Relaxed structures: In0.5625Ga0.4375As/GaAs0.3125Sb0.6875 on InP(001)

Each layer is strained to the substrate's lattice, and an alloy is one quasirandom cell.

A superlattice of the two layers (As33Ga35In13Sb15), relaxed in r2SCAN:
96
Lattice="8.3226 0 0 0 8.3226 0 0 0 35.8339" pbc="T T T"
In 0.001 4.186 0.633
Ga 4.161 4.271 0.73
In 8.299 8.297 0.747
In 4.182 8.222 0.84
As 2.151 4.271 2.146
As 6.175 4.187 2.186
As 2.054 8.219 2.34
As 6.265 8.32 2.412
In 2.093 2.144 3.699
Ga 6.226 2.158 3.669
Ga 2.075 6.18 3.689
Ga 6.249 6.184 3.68
As 4.167 6.147 5.044
As 8.207 2.194 5.14
As 8.318 6.134 5.061
As 4.276 2.185 5.158
Ga 4.199 4.205 6.559
Ga 8.284 4.195 6.569
In 4.199 8.29 6.57
In 8.277 8.297 6.585
As 2.085 4.167 7.879
As 6.237 4.266 7.998
As 2.092 0.014 8.093
As 6.222 8.224 8.211
In 6.222 2.147 9.581
In 2.107 2.161 9.579
In 2.104 6.181 9.567
Ga 6.227 6.18 9.564
As 8.215 6.203 10.992
As 0.002 2.105 11.119
As 4.277 6.12 11.08
As 4.167 2.211 11.206
In 4.203 8.29 12.581
In 8.276 8.274 12.594
Ga 4.215 4.206 12.651
In 8.275 4.198 12.664
As 2.184 4.28 14.055
As 2.085 8.207 14.098
As 6.231 0.004 14.234
As 6.144 4.163 14.225
In 2.099 2.091 15.513
Ga 2.116 6.235 15.544
Ga 6.218 2.067 15.613
Ga 6.211 6.259 15.593
As 0.02 6.247 16.899
As 8.255 2.069 17.014
As 4.144 6.266 16.996
As 4.221 2.052 17.062
Ga 4.173 4.172 18.346
Ga 8.31 4.201 18.284
Ga 0.059 8.274 18.37
Ga 4.095 8.306 18.452
Sb 2.055 4.167 19.859
Sb 6.268 4.2 19.9
As 2.047 8.293 19.864
Sb 6.269 8.284 19.948
Ga 1.989 1.981 21.308
Ga 6.356 2.103 21.434
Ga 2.069 6.313 21.39
Ga 6.249 6.22 21.549
As 0.05 2.08 22.844
Sb 4.134 2.077 22.831
As 0.043 6.238 22.859
As 4.116 6.231 22.852
Ga 0.015 8.32 24.208
Ga 0.1 4.163 24.272
Ga 4.055 4.242 24.34
Ga 4.154 8.223 24.277
As 2.062 4.178 25.795
Sb 6.254 4.175 25.817
Sb 2.068 8.311 25.812
Sb 6.26 8.303 25.8
Ga 2.078 2.185 27.263
Ga 2.063 6.142 27.287
Ga 6.241 2.06 27.378
Ga 6.258 6.258 27.408
Sb 0.039 2.072 28.919
Sb 4.118 2.08 28.906
Sb 0.042 6.249 28.929
Sb 4.121 6.237 28.916
Ga 4.032 0.002 30.524
Ga 4.161 4.153 30.482
Ga 8.321 4.169 30.462
Ga 0.121 8.311 30.545
Sb 2.067 4.164 32.033
Sb 6.254 4.165 32.032
Sb 6.229 8.315 31.996
As 2.086 8.302 32.06
Ga 2.017 1.99 33.503
Ga 6.324 2.068 33.574
Ga 6.216 6.249 33.608
Ga 2.099 6.309 33.569
As 8.318 6.284 34.907
As 0.025 2.038 34.951
Sb 4.151 2.131 35.047
As 4.163 6.195 35.014
